Relaxed surfaces of TeLi4As2MgCd (P3m1)

Miller indices refer to the conventional cell with roughly a = 4.4 Å, c = 10.9 Å. A slab's termination, or an adsorbate's site, needn't be the most stable one. Unless it was free, the lattice is the bulk crystal's, which may come from another functional.

A (0001) slab (2 As, 1 Cd, 4 Li, 1 Mg and 1 Te atoms), relaxed in r2SCAN+rVV10 with the first 3 atoms held:
9
Lattice="4.4383 0 0 -2.2192 3.8437 0 0 0 23.5623" pbc="T T F"
Cd 0 2.562 10.856
As 2.219 1.281 11.72
Li 0 0 12.59
Li 0 0 7.327
As 0 2.562 8.072
Mg 2.219 1.281 8.982
Li 2.219 1.281 14.34
Te 0 0 15.391
Li 0 2.562 16.143

A (11-20) slab (10 As, 5 Cd, 20 Li, 5 Mg and 5 Te atoms), relaxed in r2SCAN+rVV10:
45
Lattice="7.6874 0 0 0 10.9485 0 0 0 23.2566" pbc="T T F"
Te 7.684 0 6.99
As 5.174 7.176 7.071
Li 2.473 1.129 7.209
Li 7.574 8.217 7.248
Li 5.237 9.774 7.213
Li 0.178 2.707 7.343
As 2.558 3.708 7.272
Mg 4.987 4.593 7.434
Cd 2.7 6.343 7.46
Li 6.442 0.955 9.307
Li 1.228 10.003 9.307
Te 3.845 10.932 9.311
Li 3.806 2.77 9.448
As 6.431 3.644 9.418
Cd 6.356 6.479 9.387
As 1.23 7.355 9.411
Li 3.887 8.168 9.371
Mg 1.279 4.537 9.451
Li 2.562 0.979 11.628
Li 0.002 2.733 11.628
As 2.567 3.685 11.628
Mg 5.125 4.55 11.628
Cd 2.556 6.467 11.628
As 5.109 7.306 11.628
Li 7.653 8.211 11.628
Li 5.105 9.959 11.628
Te 7.679 10.946 11.628
Li 3.806 2.77 13.808
As 6.431 3.644 13.839
Mg 1.279 4.537 13.806
As 1.23 7.355 13.846
Li 6.442 0.955 13.95
Cd 6.356 6.479 13.87
Li 3.887 8.168 13.886
Li 1.228 10.003 13.95
Te 3.845 10.932 13.946
Mg 4.987 4.593 15.823
Cd 2.7 6.343 15.797
Li 0.178 2.707 15.914
Li 2.473 1.129 16.047
As 2.558 3.708 15.985
Li 7.574 8.217 16.008
Li 5.237 9.774 16.044
As 5.174 7.176 16.185
Te 7.684 0 16.266

A (0001) slab (2 As, 1 Cd, 4 Li, 1 Mg and 1 Te atoms), relaxed in r2SCAN+rVV10 with the first 3 atoms held:
9
Lattice="4.4383 0 0 -2.2192 3.8437 0 0 0 23.5567" pbc="T T F"
Li 0 0 10.967
As 0 2.562 11.87
Mg 2.219 1.281 12.736
Li 2.219 1.281 7.412
Te 0 0 8.163
Li 0 2.562 9.223
Cd 0 2.562 14.613
As 2.219 1.281 15.539
Li 0 0 16.215

A (01-11) slab (6 As, 3 Cd, 12 Li, 3 Mg and 3 Te atoms), relaxed in r2SCAN+rVV10 with the first 9 atoms held:
27
Lattice="4.4383 0 0 -2.2192 11.6036 0 0 0 23.4767" pbc="T T F"
Li 2.219 3.883 10.822
Cd 0 7.766 10.817
Li 2.219 11.499 10.864
Te 2.219 1.266 11.741
As 0 5.159 11.732
As 2.219 9.006 11.739
Li 0 2.641 12.616
Mg 2.219 6.401 12.654
Li 0 10.252 12.66
Li 0 2.678 7.289
Li 0 10.22 7.291
Cd 2.219 6.426 7.585
Te 0 0.001 7.965
As 2.219 3.869 8.136
As 0 7.759 8.088
Li 2.219 1.337 8.964
Mg 0 5.036 9.095
Li 2.219 9.063 9.052
Li 0 5.079 14.4
Cd 2.219 9.185 14.389
Li 2.219 1.155 14.539
As 2.219 6.438 15.327
Te 0 2.54 15.505
As 0 10.257 15.512
Mg 0 7.697 15.897
Li 2.219 3.956 16.123
Li 2.219 11.485 16.217

A (01-12) slab (8 As, 4 Cd, 16 Li, 4 Mg and 4 Te atoms), relaxed in r2SCAN+rVV10 with the first 14 atoms held:
36
Lattice="4.4383 0 0 0 13.3778 0 0 0 26.9218" pbc="T T F"
Li 2.219 1.555 11.277
Cd 0 8.209 11.302
As 2.219 9.652 11.854
Li 2.219 4.473 12.36
Li 0 11.101 12.402
As 0 5.948 12.889
Mg 2.219 7.393 13.44
Li 0 0.645 13.481
Te 2.219 2.202 13.954
Li 0 3.763 14.423
Cd 2.219 10.418 14.448
As 0 11.861 15
Li 0 6.681 15.505
Li 2.219 13.309 15.548
Li 0 9.502 7.168
Te 2.219 11.02 7.485
Li 0 12.324 8.157
Cd 2.219 6.007 8.528
As 0 7.413 8.685
Li 2.219 8.929 9.226
Li 0 2.399 9.333
As 2.219 3.721 9.796
Li 2.219 11.763 10.21
Mg 0 5.133 10.381
Te 0 13.368 10.703
As 2.219 8.144 16.058
Mg 0 9.625 16.584
Li 2.219 2.815 16.675
Te 0 4.425 17.204
Li 2.219 5.866 17.308
Cd 0 12.698 17.536
As 2.219 0.711 18.272
Li 0 2.055 18.629
Li 2.219 8.971 18.61
As 0 10.352 19.142
Mg 2.219 11.754 19.386
